Relaxed surfaces of TiO2 (C2/m)

Miller indices refer to the conventional cell with roughly a = 14.8 Å, b = 3.8 Å, c = 11.2 Å, beta = 115.5°. A slab's termination, or an adsorbate's site, needn't be the most stable one. Unless it was free, the lattice is the bulk crystal's, which may come from another functional.

A (100) slab with H2O added as an adsorbate (2 H, 65 O and 32 Ti atoms), relaxed in r2SCAN+U with the first 28 atoms held:
99
Lattice="7.5064 0 0 0 11.2299 0 0 0 27.3239" pbc="T T F"
O 3.75 4.856 6.126
O 7.503 4.857 6.127
O 1.874 2.611 6.446
O 5.628 2.611 6.445
Ti 3.752 3.116 6.712
Ti 7.504 3.116 6.713
O 3.751 1.039 6.782
O 7.504 1.038 6.784
O 1.874 10.063 6.777
O 5.628 10.063 6.777
Ti 1.874 0.662 7.151
Ti 5.627 0.661 7.152
O 3.751 7.885 7.318
O 7.504 7.884 7.318
Ti 1.875 8.424 7.568
Ti 5.627 8.423 7.568
Ti 3.751 5.86 7.672
Ti 7.504 5.861 7.672
O 1.874 6.333 7.668
O 5.627 6.333 7.668
O 3.752 3.807 8.359
O 7.505 3.807 8.36
O 1.875 0.895 8.923
O 5.627 0.895 8.923
O 1.874 8.969 9.284
O 5.627 8.969 9.284
O 3.75 5.822 9.719
O 7.503 5.823 9.719
Ti 3.753 3.921 10.338
Ti 7.501 3.936 10.338
O 1.873 3.506 10.395
O 5.628 3.51 10.401
Ti 1.87 1.51 10.647
Ti 5.63 1.497 10.654
O 3.751 1.953 10.713
O 7.503 1.953 10.706
Ti 1.858 9.048 11.066
Ti 5.645 9.063 11.07
O 1.876 7.08 11.325
O 5.625 7.079 11.327
Ti 3.753 6.614 11.413
Ti 7.502 6.629 11.429
O 7.505 8.721 11.421
O 1.867 10.935 11.385
O 5.633 10.936 11.387
O 3.75 8.729 11.5
O 0.003 4.845 12.024
O 3.744 4.84 12.021
O 1.865 1.791 12.795
O 5.638 1.784 12.798
O 5.634 9.135 13.336
Ti 5.633 0.004 13.402
O 3.749 6.917 13.438
O 7.504 6.926 13.449
O 1.87 9.129 13.354
Ti 1.866 11.219 13.354
O 0.002 10.782 13.541
O 3.745 10.781 13.498
Ti 3.757 8.793 13.735
Ti 7.5 8.806 13.945
O 1.872 4.678 14.115
O 5.625 4.67 14.079
Ti 3.759 5.126 14.14
Ti 7.493 5.147 14.135
O 3.749 3.122 14.407
O 7.504 3.113 14.44
Ti 1.87 2.726 14.451
Ti 5.629 2.7 14.467
O 1.886 0.812 15.087
O 5.607 0.817 15.1
O 3.811 8.863 15.519
O 7.475 8.919 15.642
O 3.779 5.72 15.893
O 7.454 5.712 15.882
O 1.915 2.817 16.482
O 5.6 2.832 16.468
Ti 1.855 0.657 16.977
O 7.504 0.345 17.114
Ti 5.614 0.763 17.124
O 3.739 0.35 17.153
Ti 3.769 9.423 17.217
O 1.914 9.982 17.332
O 5.583 10.004 17.476
Ti 7.459 5.928 17.645
Ti 3.76 5.963 17.648
Ti 7.483 9.486 17.633
O 1.864 5.529 17.964
O 3.728 7.778 18.028
Ti 5.609 3.48 18.121
Ti 1.87 3.572 18.075
O 5.599 5.555 18.055
O 7.487 7.694 18.07
O 3.722 3.976 18.419
O 7.498 3.985 18.403
O 5.65 1.754 18.704
O 1.755 1.705 18.765
H 1.03 1.354 19.301
O 0.122 10.045 19.396
H 0.157 9.351 20.061

A (100) slab with H2O added as an adsorbate (2 H, 65 O and 32 Ti atoms), relaxed in r2SCAN+U with the first 28 atoms held:
99
Lattice="7.5064 0 0 0 11.2299 0 0 0 27.3239" pbc="T T F"
O 3.75 4.856 6.126
O 7.503 4.857 6.127
O 1.874 2.611 6.446
O 5.628 2.611 6.445
Ti 3.752 3.116 6.712
Ti 7.504 3.116 6.713
O 3.751 1.039 6.782
O 7.504 1.038 6.784
O 1.874 10.063 6.777
O 5.628 10.063 6.777
Ti 1.874 0.662 7.151
Ti 5.627 0.661 7.152
O 3.751 7.885 7.318
O 7.504 7.884 7.318
Ti 1.875 8.424 7.568
Ti 5.627 8.423 7.568
Ti 3.751 5.86 7.672
Ti 7.504 5.861 7.672
O 1.874 6.333 7.668
O 5.627 6.333 7.668
O 3.752 3.807 8.359
O 7.505 3.807 8.36
O 1.875 0.895 8.923
O 5.627 0.895 8.923
O 1.874 8.969 9.284
O 5.627 8.969 9.284
O 3.75 5.822 9.719
O 7.503 5.823 9.719
Ti 3.751 3.921 10.341
Ti 7.503 3.929 10.34
O 1.873 3.508 10.398
O 5.628 3.508 10.398
Ti 1.872 1.502 10.651
Ti 5.629 1.5 10.651
O 3.751 1.952 10.709
O 7.504 1.953 10.703
Ti 1.865 9.058 11.066
Ti 5.637 9.06 11.067
O 1.875 7.081 11.327
O 5.627 7.081 11.327
Ti 3.751 6.609 11.416
Ti 7.504 6.618 11.424
O 1.869 10.932 11.38
O 5.632 10.932 11.38
O 3.751 8.73 11.5
O 7.504 8.728 11.468
O 3.751 4.843 12.021
O 7.504 4.849 12.025
O 1.866 1.791 12.784
O 5.635 1.79 12.786
O 5.634 9.128 13.349
Ti 1.873 0.011 13.382
Ti 5.629 0.013 13.388
O 3.751 6.924 13.446
O 1.868 9.128 13.354
O 7.504 6.935 13.457
O 3.75 10.773 13.486
O 7.505 10.774 13.52
Ti 3.752 8.794 13.753
Ti 7.503 8.803 13.858
O 1.872 4.685 14.107
O 5.627 4.684 14.107
Ti 3.751 5.135 14.167
Ti 7.503 5.142 14.161
O 3.75 3.128 14.401
O 7.504 3.123 14.423
Ti 1.874 2.713 14.457
Ti 5.627 2.711 14.461
O 1.898 0.821 15.073
O 5.605 0.819 15.078
O 3.764 8.887 15.539
O 7.496 8.924 15.617
O 3.748 5.714 15.911
O 7.501 5.714 15.907
O 1.894 2.817 16.458
O 5.608 2.818 16.457
O 7.505 0.31 17.038
O 3.753 0.289 17.107
Ti 1.873 0.75 17.078
Ti 5.633 0.752 17.096
Ti 3.755 9.423 17.251
Ti 0.005 9.433 17.414
O 1.892 9.977 17.51
O 5.612 9.979 17.547
Ti 3.745 5.938 17.679
Ti 7.5 5.915 17.675
O 1.873 5.541 18.048
O 3.747 7.769 18.038
Ti 1.872 3.466 18.115
Ti 5.618 3.472 18.113
O 5.618 5.543 18.052
O 7.498 7.737 18.055
O 3.744 3.964 18.404
O 7.5 3.973 18.385
O 1.818 1.703 18.68
O 5.66 1.716 18.683
O 0.044 10.275 19.539
H 0.594 11.073 19.55
H 6.666 10.591 19.76

A (100) slab with H2O added as an adsorbate (2 H, 65 O and 32 Ti atoms), relaxed in r2SCAN+U with the first 28 atoms held:
99
Lattice="7.5064 0 0 0 11.2299 0 0 0 27.3239" pbc="T T F"
O 3.75 4.856 6.126
O 7.503 4.857 6.127
O 1.874 2.611 6.446
O 5.628 2.611 6.445
Ti 3.752 3.116 6.712
Ti 7.504 3.116 6.713
O 3.751 1.039 6.782
O 7.504 1.038 6.784
O 1.874 10.063 6.777
O 5.628 10.063 6.777
Ti 1.874 0.662 7.151
Ti 5.627 0.661 7.152
O 3.751 7.885 7.318
O 7.504 7.884 7.318
Ti 1.875 8.424 7.568
Ti 5.627 8.423 7.568
Ti 3.751 5.86 7.672
Ti 7.504 5.861 7.672
O 1.874 6.333 7.668
O 5.627 6.333 7.668
O 3.752 3.807 8.359
O 7.505 3.807 8.36
O 1.875 0.895 8.923
O 5.627 0.895 8.923
O 1.874 8.969 9.284
O 5.627 8.969 9.284
O 3.75 5.822 9.719
O 7.503 5.823 9.719
Ti 3.75 3.922 10.342
Ti 7.505 3.921 10.342
O 1.874 3.505 10.397
O 5.627 3.507 10.401
Ti 1.874 1.497 10.657
Ti 5.627 1.496 10.654
O 3.751 1.951 10.714
O 7.504 1.951 10.716
Ti 1.875 9.071 11.067
Ti 5.628 9.069 11.066
O 1.875 7.088 11.32
O 5.628 7.086 11.321
Ti 3.751 6.613 11.415
Ti 7.505 6.613 11.414
O 1.875 10.94 11.385
O 5.629 10.937 11.382
O 3.751 8.736 11.489
O 7.505 8.736 11.489
O 0.003 4.845 12.022
O 3.745 4.844 12.023
O 1.877 1.797 12.823
O 5.624 1.79 12.805
O 1.875 9.127 13.331
O 5.629 9.132 13.332
Ti 1.876 0.041 13.41
Ti 5.628 0.022 13.412
O 3.751 6.93 13.436
O 7.504 6.93 13.438
O 0 10.781 13.504
O 3.751 10.781 13.503
Ti 0.001 8.799 13.755
Ti 3.749 8.799 13.755
O 1.875 4.686 14.129
O 5.626 4.675 14.097
Ti 0 5.134 14.16
Ti 3.748 5.136 14.162
O 0 3.129 14.432
Ti 1.873 2.711 14.543
Ti 5.628 2.714 14.478
O 3.748 3.13 14.454
O 1.878 0.81 15.121
O 5.629 0.804 15.108
O 3.753 8.891 15.539
O 7.505 8.892 15.54
O 7.487 5.743 15.891
O 3.764 5.759 15.888
O 1.85 2.818 16.519
O 5.648 2.815 16.456
O 3.759 0.293 17.161
O 7.503 0.29 17.17
Ti 1.879 0.772 17.161
Ti 5.632 0.768 17.151
Ti 0.001 9.437 17.253
Ti 3.752 9.437 17.252
O 1.877 9.969 17.509
O 5.63 9.973 17.512
Ti 3.75 5.974 17.657
Ti 7.5 5.975 17.658
O 1.872 5.585 18.025
O 5.624 5.605 18.037
Ti 5.627 3.522 18.091
O 0.001 7.796 18.053
O 3.747 7.798 18.051
Ti 1.883 3.528 18.206
O 3.764 4.019 18.34
O 7.485 4.037 18.403
O 1.894 1.725 18.722
O 5.628 1.786 18.701
O 1.827 3.706 20.477
H 1.906 2.759 20.66
H 0.911 3.928 20.678

A (100) slab with NH3 added as an adsorbate (3 H, 1 N, 64 O and 32 Ti atoms), relaxed in r2SCAN+U with the first 28 atoms held:
100
Lattice="7.5064 0 0 0 11.2299 0 0 0 27.3239" pbc="T T F"
O 3.75 4.856 6.126
O 7.503 4.857 6.127
O 1.874 2.611 6.446
O 5.628 2.611 6.445
Ti 3.752 3.116 6.712
Ti 7.504 3.116 6.713
O 3.751 1.039 6.782
O 7.504 1.038 6.784
O 1.874 10.063 6.777
O 5.628 10.063 6.777
Ti 1.874 0.662 7.151
Ti 5.627 0.661 7.152
O 3.751 7.885 7.318
O 7.504 7.884 7.318
Ti 1.875 8.424 7.568
Ti 5.627 8.423 7.568
Ti 3.751 5.86 7.672
Ti 7.504 5.861 7.672
O 1.874 6.333 7.668
O 5.627 6.333 7.668
O 3.752 3.807 8.359
O 7.505 3.807 8.36
O 1.875 0.895 8.923
O 5.627 0.895 8.923
O 1.874 8.969 9.284
O 5.627 8.969 9.284
O 3.75 5.822 9.719
O 7.503 5.823 9.719
Ti 3.75 3.921 10.341
Ti 7.505 3.921 10.341
O 1.874 3.506 10.398
O 5.627 3.507 10.401
Ti 1.874 1.497 10.658
Ti 5.627 1.496 10.654
O 3.751 1.952 10.715
O 7.504 1.952 10.714
Ti 1.874 9.072 11.067
Ti 5.627 9.07 11.066
O 1.874 7.087 11.319
O 5.627 7.086 11.32
Ti 3.75 6.614 11.414
Ti 7.504 6.614 11.414
O 1.874 10.939 11.382
O 5.627 10.937 11.382
O 3.751 8.736 11.489
O 7.504 8.736 11.489
O 0.002 4.845 12.022
O 3.746 4.845 12.023
O 1.874 1.795 12.825
O 5.628 1.79 12.805
O 1.874 9.125 13.33
O 5.627 9.132 13.332
Ti 1.874 0.045 13.409
Ti 5.627 0.022 13.412
O 3.751 6.93 13.436
O 7.504 6.93 13.436
O 3.75 10.78 13.502
O 7.505 10.78 13.502
Ti 0.001 8.799 13.754
Ti 3.747 8.8 13.754
O 1.874 4.685 14.127
O 5.628 4.676 14.099
Ti 0.003 5.132 14.154
Ti 3.747 5.132 14.155
O 0 3.129 14.443
O 3.749 3.129 14.442
Ti 5.628 2.715 14.476
Ti 1.875 2.709 14.561
O 1.874 0.804 15.121
O 5.627 0.803 15.11
O 3.751 8.893 15.539
O 7.503 8.892 15.539
O 3.758 5.752 15.886
O 7.497 5.752 15.886
O 1.876 2.809 16.523
O 5.627 2.817 16.454
O 3.755 0.296 17.172
O 7.499 0.295 17.17
Ti 1.875 0.785 17.162
Ti 5.628 0.772 17.152
Ti 0.001 9.441 17.251
Ti 3.747 9.441 17.251
O 1.874 9.969 17.509
O 5.627 9.978 17.513
Ti 3.751 5.98 17.65
Ti 7.505 5.98 17.649
O 1.874 5.6 18.042
O 5.627 5.612 18.031
Ti 5.626 3.529 18.084
O 0 7.802 18.056
O 3.748 7.802 18.056
Ti 1.873 3.526 18.242
O 3.769 4.036 18.375
O 7.487 4.037 18.375
O 1.871 1.728 18.728
O 5.629 1.797 18.704
N 1.879 3.765 20.504
H 1.876 4.718 20.848
H 1.065 3.282 20.867
H 2.703 3.293 20.856

A (100) slab with NH3 added as an adsorbate (3 H, 1 N, 64 O and 32 Ti atoms), relaxed in r2SCAN+U with the first 28 atoms held:
100
Lattice="7.5064 0 0 0 11.2299 0 0 0 27.3239" pbc="T T F"
O 3.75 4.856 6.126
O 7.503 4.857 6.127
O 1.874 2.611 6.446
O 5.628 2.611 6.445
Ti 3.752 3.116 6.712
Ti 7.504 3.116 6.713
O 3.751 1.039 6.782
O 7.504 1.038 6.784
O 1.874 10.063 6.777
O 5.628 10.063 6.777
Ti 1.874 0.662 7.151
Ti 5.627 0.661 7.152
O 3.751 7.885 7.318
O 7.504 7.884 7.318
Ti 1.875 8.424 7.568
Ti 5.627 8.423 7.568
Ti 3.751 5.86 7.672
Ti 7.504 5.861 7.672
O 1.874 6.333 7.668
O 5.627 6.333 7.668
O 3.752 3.807 8.359
O 7.505 3.807 8.36
O 1.875 0.895 8.923
O 5.627 0.895 8.923
O 1.874 8.969 9.284
O 5.627 8.969 9.284
O 3.75 5.822 9.719
O 7.503 5.823 9.719
Ti 3.751 3.919 10.342
Ti 7.504 3.922 10.349
O 1.877 3.504 10.396
O 5.625 3.504 10.396
Ti 1.873 1.498 10.65
Ti 5.628 1.498 10.65
O 7.504 1.947 10.711
O 3.751 1.951 10.717
Ti 1.872 9.065 11.066
Ti 5.629 9.065 11.066
O 1.873 7.084 11.333
O 5.629 7.084 11.332
Ti 3.751 6.607 11.417
Ti 7.504 6.583 11.429
O 1.878 10.937 11.384
O 5.623 10.937 11.384
O 3.75 8.734 11.494
O 7.504 8.736 11.505
O 3.751 4.846 12.029
O 7.504 4.835 12.015
O 1.866 1.802 12.799
O 5.636 1.802 12.799
O 1.876 9.138 13.335
O 5.625 9.138 13.335
Ti 1.871 0.033 13.403
Ti 5.629 0.033 13.403
O 3.751 6.937 13.45
O 7.504 6.928 13.476
O 3.75 10.788 13.507
O 7.504 10.792 13.494
Ti 7.503 8.799 13.74
Ti 3.75 8.805 13.752
O 1.873 4.71 14.151
O 5.63 4.711 14.152
Ti 3.752 5.153 14.181
Ti 7.505 5.188 14.316
O 3.752 3.145 14.405
Ti 1.871 2.734 14.466
Ti 5.634 2.735 14.466
O 7.505 3.152 14.451
O 1.872 0.827 15.099
O 5.631 0.827 15.099
O 3.751 8.894 15.543
O 7.504 8.921 15.524
O 3.752 5.754 15.924
O 0.002 5.731 16.021
O 1.892 2.834 16.456
O 5.612 2.833 16.456
O 3.752 0.317 17.141
O 7.505 0.331 17.149
Ti 1.885 0.796 17.134
Ti 5.621 0.796 17.134
Ti 3.752 9.454 17.246
Ti 7.506 9.498 17.219
O 1.88 10.006 17.498
O 5.625 10.007 17.498
Ti 3.752 5.985 17.687
Ti 7.505 6.023 17.868
O 7.504 7.878 18.043
Ti 1.875 3.525 18.097
Ti 5.629 3.524 18.096
O 1.892 5.607 18.106
O 5.615 5.607 18.104
O 3.754 7.824 18.076
O 0 3.981 18.392
O 3.753 4.026 18.384
O 1.891 1.789 18.694
O 5.616 1.789 18.694
N 7.501 6.262 20.153
H 0.816 6.801 20.405
H 6.684 6.811 20.394
H 7.494 5.402 20.689

A (100) slab with NH3 added as an adsorbate (3 H, 1 N, 64 O and 32 Ti atoms), relaxed in r2SCAN+U with the first 28 atoms held:
100
Lattice="7.5064 0 0 0 11.2299 0 0 0 27.3239" pbc="T T F"
O 3.75 4.856 6.126
O 7.503 4.857 6.127
O 1.874 2.611 6.446
O 5.628 2.611 6.445
Ti 3.752 3.116 6.712
Ti 7.504 3.116 6.713
O 3.751 1.039 6.782
O 7.504 1.038 6.784
O 1.874 10.063 6.777
O 5.628 10.063 6.777
Ti 1.874 0.662 7.151
Ti 5.627 0.661 7.152
O 3.751 7.885 7.318
O 7.504 7.884 7.318
Ti 1.875 8.424 7.568
Ti 5.627 8.423 7.568
Ti 3.751 5.86 7.672
Ti 7.504 5.861 7.672
O 1.874 6.333 7.668
O 5.627 6.333 7.668
O 3.752 3.807 8.359
O 7.505 3.807 8.36
O 1.875 0.895 8.923
O 5.627 0.895 8.923
O 1.874 8.969 9.284
O 5.627 8.969 9.284
O 3.75 5.822 9.719
O 7.503 5.823 9.719
Ti 3.753 3.921 10.338
Ti 7.502 3.937 10.338
O 1.874 3.506 10.394
O 5.628 3.51 10.399
Ti 1.871 1.511 10.646
Ti 5.631 1.499 10.652
O 3.752 1.954 10.712
O 7.504 1.954 10.703
Ti 1.857 9.045 11.066
Ti 5.644 9.059 11.07
O 1.876 7.078 11.327
O 5.625 7.076 11.329
Ti 3.753 6.613 11.416
Ti 7.502 6.626 11.433
O 7.505 8.719 11.421
O 1.866 10.933 11.382
O 5.634 10.934 11.382
O 3.75 8.726 11.503
O 0.005 4.843 12.023
O 3.745 4.841 12.022
O 1.864 1.791 12.791
O 5.641 1.785 12.79
O 5.633 9.133 13.34
Ti 1.865 11.215 13.348
Ti 5.633 0.001 13.391
O 3.75 6.918 13.445
O 1.87 9.128 13.361
O 7.504 6.923 13.454
O 0.002 10.781 13.539
O 3.746 10.776 13.486
Ti 3.756 8.794 13.742
Ti 7.497 8.805 13.955
O 1.876 4.673 14.116
O 5.628 4.667 14.079
Ti 3.761 5.124 14.143
Ti 7.498 5.146 14.142
Ti 1.874 2.719 14.448
O 0.001 3.106 14.441
O 3.752 3.12 14.406
Ti 5.632 2.699 14.458
O 1.904 0.805 15.076
O 5.595 0.816 15.085
O 3.802 8.886 15.534
O 7.462 8.928 15.649
O 3.781 5.71 15.9
O 7.464 5.695 15.887
O 1.919 2.793 16.49
O 5.603 2.825 16.466
O 7.505 0.338 17.035
Ti 1.85 0.648 16.968
O 3.745 0.313 17.118
Ti 5.619 0.751 17.099
Ti 3.767 9.418 17.238
O 1.91 9.971 17.435
O 5.595 10.001 17.55
Ti 3.765 5.942 17.656
Ti 7.469 5.914 17.653
Ti 7.482 9.485 17.673
O 1.872 5.496 17.974
O 3.734 7.759 18.032
Ti 1.869 3.543 18.087
Ti 5.614 3.459 18.122
O 5.605 5.531 18.059
O 0.029 7.671 18.051
O 3.728 3.946 18.429
O 7.502 3.955 18.415
O 5.659 1.719 18.691
O 1.752 1.66 18.755
H 1.061 1.235 19.289
N 0.044 10.115 19.518
H 6.72 10.442 19.996
H 0.664 9.67 20.183

A (100) slab with NH3 added as an adsorbate (3 H, 1 N, 64 O and 32 Ti atoms), relaxed in r2SCAN+U with the first 28 atoms held:
100
Lattice="7.5064 0 0 0 11.2299 0 0 0 27.3239" pbc="T T F"
O 3.75 4.856 6.126
O 7.503 4.857 6.127
O 1.874 2.611 6.446
O 5.628 2.611 6.445
Ti 3.752 3.116 6.712
Ti 7.504 3.116 6.713
O 3.751 1.039 6.782
O 7.504 1.038 6.784
O 1.874 10.063 6.777
O 5.628 10.063 6.777
Ti 1.874 0.662 7.151
Ti 5.627 0.661 7.152
O 3.751 7.885 7.318
O 7.504 7.884 7.318
Ti 1.875 8.424 7.568
Ti 5.627 8.423 7.568
Ti 3.751 5.86 7.672
Ti 7.504 5.861 7.672
O 1.874 6.333 7.668
O 5.627 6.333 7.668
O 3.752 3.807 8.359
O 7.505 3.807 8.36
O 1.875 0.895 8.923
O 5.627 0.895 8.923
O 1.874 8.969 9.284
O 5.627 8.969 9.284
O 3.75 5.822 9.719
O 7.503 5.823 9.719
Ti 3.751 3.921 10.341
Ti 7.504 3.929 10.34
O 1.873 3.508 10.399
O 5.628 3.508 10.399
Ti 1.872 1.5 10.652
Ti 5.629 1.5 10.652
O 3.751 1.953 10.71
O 7.504 1.953 10.706
Ti 1.865 9.062 11.067
Ti 5.637 9.062 11.067
O 1.875 7.083 11.325
O 5.626 7.083 11.325
Ti 3.751 6.61 11.415
Ti 7.504 6.621 11.423
O 1.871 10.934 11.382
O 5.63 10.934 11.383
O 3.751 8.732 11.5
O 7.504 8.73 11.464
O 3.751 4.843 12.021
O 7.504 4.849 12.024
O 1.869 1.79 12.79
O 5.633 1.79 12.79
O 1.868 9.13 13.348
O 5.632 9.131 13.346
Ti 1.871 0.013 13.392
Ti 5.629 0.014 13.394
O 3.751 6.924 13.443
O 7.503 6.935 13.452
O 3.75 10.777 13.495
O 7.504 10.778 13.519
Ti 3.751 8.795 13.746
Ti 7.503 8.804 13.857
O 1.874 4.686 14.106
O 5.627 4.686 14.107
Ti 3.751 5.136 14.164
Ti 7.504 5.144 14.156
O 3.751 3.129 14.406
O 7.504 3.125 14.419
Ti 1.874 2.714 14.46
Ti 5.628 2.713 14.462
O 1.888 0.822 15.085
O 5.614 0.822 15.087
O 3.754 8.877 15.533
O 7.502 8.923 15.608
O 3.75 5.726 15.908
O 7.503 5.72 15.901
O 1.889 2.826 16.457
O 5.613 2.826 16.457
O 3.751 0.304 17.119
O 7.504 0.315 17.085
Ti 1.874 0.764 17.1
Ti 5.629 0.764 17.106
Ti 3.751 9.431 17.236
Ti 7.504 9.451 17.418
O 1.896 9.985 17.504
O 5.605 9.985 17.513
Ti 7.503 5.929 17.667
Ti 3.749 5.956 17.674
Ti 1.877 3.489 18.108
Ti 5.622 3.491 18.108
O 1.877 5.564 18.052
O 5.622 5.565 18.052
O 7.504 7.743 18.067
O 3.748 7.789 18.053
O 3.749 3.99 18.399
O 7.503 3.992 18.385
O 1.842 1.738 18.687
O 5.653 1.741 18.688
N 0.026 10.133 19.588
H 0.187 11.135 19.649
H 6.651 9.929 20.044
H 0.763 9.658 20.095

A (100) slab (64 O and 32 Ti atoms), relaxed in r2SCAN+U with the first 28 atoms held:
96
Lattice="7.5064 0 0 0 11.2299 0 0 0 27.3239" pbc="T T F"
O 3.75 4.856 6.126
O 7.503 4.857 6.127
O 1.874 2.611 6.446
O 5.628 2.611 6.445
Ti 3.752 3.116 6.712
Ti 7.504 3.116 6.713
O 3.751 1.039 6.782
O 7.504 1.038 6.784
O 1.874 10.063 6.777
O 5.628 10.063 6.777
Ti 1.874 0.662 7.151
Ti 5.627 0.661 7.152
O 3.751 7.885 7.318
O 7.504 7.884 7.318
Ti 1.875 8.424 7.568
Ti 5.627 8.423 7.568
Ti 3.751 5.86 7.672
Ti 7.504 5.861 7.672
O 1.874 6.333 7.668
O 5.627 6.333 7.668
O 3.752 3.807 8.359
O 7.505 3.807 8.36
O 1.875 0.895 8.923
O 5.627 0.895 8.923
O 1.874 8.969 9.284
O 5.627 8.969 9.284
O 3.75 5.822 9.719
O 7.503 5.823 9.719
Ti 3.751 3.922 10.343
Ti 7.504 3.922 10.342
O 1.874 3.506 10.4
O 5.628 3.506 10.4
Ti 1.874 1.496 10.653
Ti 5.627 1.496 10.653
O 3.751 1.951 10.714
O 7.504 1.95 10.712
Ti 1.875 9.069 11.066
Ti 5.627 9.069 11.066
O 1.874 7.086 11.323
O 5.628 7.086 11.323
Ti 3.751 6.611 11.416
Ti 7.504 6.61 11.415
O 1.874 10.937 11.384
O 5.627 10.937 11.384
O 3.751 8.736 11.491
O 7.504 8.736 11.491
O 3.751 4.846 12.022
O 7.504 4.846 12.022
O 1.874 1.793 12.805
O 5.628 1.793 12.805
O 1.874 9.133 13.337
O 5.627 9.133 13.337
Ti 1.874 0.028 13.41
Ti 5.627 0.028 13.41
O 3.751 6.932 13.443
O 7.504 6.931 13.442
O 3.751 10.783 13.504
O 7.504 10.782 13.504
Ti 3.751 8.8 13.761
Ti 7.504 8.799 13.76
O 1.874 4.688 14.114
O 5.628 4.688 14.115
Ti 3.751 5.142 14.173
Ti 7.504 5.143 14.173
O 3.751 3.133 14.426
O 7.504 3.133 14.428
Ti 1.874 2.717 14.484
Ti 5.627 2.717 14.484
O 1.875 0.817 15.107
O 5.628 0.817 15.107
O 3.751 8.899 15.543
O 7.504 8.897 15.543
O 3.751 5.745 15.904
O 7.504 5.745 15.905
O 1.875 2.832 16.467
O 5.627 2.832 16.467
O 3.751 0.305 17.158
O 7.504 0.307 17.157
Ti 1.875 0.779 17.154
Ti 5.629 0.778 17.154
Ti 3.751 9.446 17.259
Ti 7.504 9.444 17.259
O 1.874 9.985 17.511
O 5.628 9.985 17.511
Ti 3.751 5.978 17.676
Ti 7.504 5.976 17.676
O 1.875 5.601 18.045
O 5.628 5.601 18.045
Ti 1.874 3.523 18.114
Ti 5.627 3.523 18.114
O 3.751 7.805 18.051
O 7.504 7.807 18.051
O 3.751 4.028 18.382
O 7.504 4.028 18.38
O 1.875 1.782 18.7
O 5.629 1.782 18.7
